Relaxed structures: VTe4

Films of VTe4 with (100) faces were cut to different thicknesses. Each has the bulk's composition, and bare surfaces. The in-plane lattice was held at the bulk's, and all atoms relaxed.

VTe4 (P4/mcc), relaxed in PBEsol:
{"group": "P4/mcc", "cell": {"a": 6.373, "c": 6.67}, "sites": [["Te", "8m", 0.1444, 0.3169, 0], ["V", "2a", 0, 0, 0.25]]}

The (100) surface of VTe4 (P4/mcc), 6.4 Å film, relaxed in PBEsol:
10
Lattice="6.3738 0 0 0 6.6692 0 0 0 17.0377" pbc="T T F"
Te 5.648 0 6.479
Te 0.726 3.335 6.48
Te 2.017 0 7.465
Te 4.357 3.335 7.466
V 0 1.667 8.519
V 0 5.002 8.519
Te 4.357 0 9.573
Te 2.017 3.335 9.572
Te 0.726 0 10.559
Te 5.648 3.335 10.558

The (100) surface of VTe4 (P4/mcc), 12.7 Å film, relaxed in PBEsol:
20
Lattice="6.3738 0 0 0 6.6692 0 0 0 23.4106" pbc="T T F"
Te 0.678 3.334 6.449
Te 5.696 6.668 6.449
Te 4.345 3.333 7.51
Te 2.029 6.668 7.51
V 0 1.666 8.55
V 0 5.001 8.55
Te 2.052 3.334 9.476
Te 4.322 6.668 9.476
Te 5.427 3.334 10.541
Te 0.947 6.668 10.541
Te 5.427 0.001 12.87
Te 0.947 3.335 12.87
Te 2.052 0.001 13.934
Te 4.322 3.336 13.934
V 0 1.668 14.86
V 0 5.003 14.86
Te 4.345 0.001 15.9
Te 2.029 3.336 15.9
Te 0.678 0.001 16.962
Te 5.696 3.336 16.962

The (100) surface of VTe4 (P4/mcc), 19.1 Å film, relaxed in PBEsol (doubtful: the cells may differ in a second way, such as a distortion that only some of them made, so their differences needn't come from the stated change):
30
Lattice="6.3738 0 0 0 6.6692 0 0 0 29.7835" pbc="T T F"
Te 0.7 3.333 6.457
Te 5.703 6.668 6.466
Te 4.359 3.333 7.506
Te 2.035 6.668 7.522
V 0.012 1.667 8.556
V 0.012 5 8.556
Te 2.065 3.333 9.467
Te 4.341 6.668 9.498
Te 5.417 3.334 10.554
Te 0.954 6.668 10.568
Te 0.953 3.334 12.803
Te 5.489 0 12.943
Te 4.292 3.335 13.931
Te 1.939 0 14.041
V 0 1.89 14.892
V 0 4.779 14.892
Te 4.435 0 15.743
Te 2.082 3.335 15.853
Te 0.885 0 16.84
Te 5.421 3.335 16.981
Te 5.42 0.001 19.215
Te 0.956 3.336 19.229
Te 2.033 0.001 20.285
Te 4.309 3.336 20.317
V 6.362 1.669 21.228
V 6.362 5.002 21.228
Te 4.339 0.001 22.261
Te 2.015 3.336 22.277
Te 0.671 0.001 23.317
Te 5.674 3.336 23.326
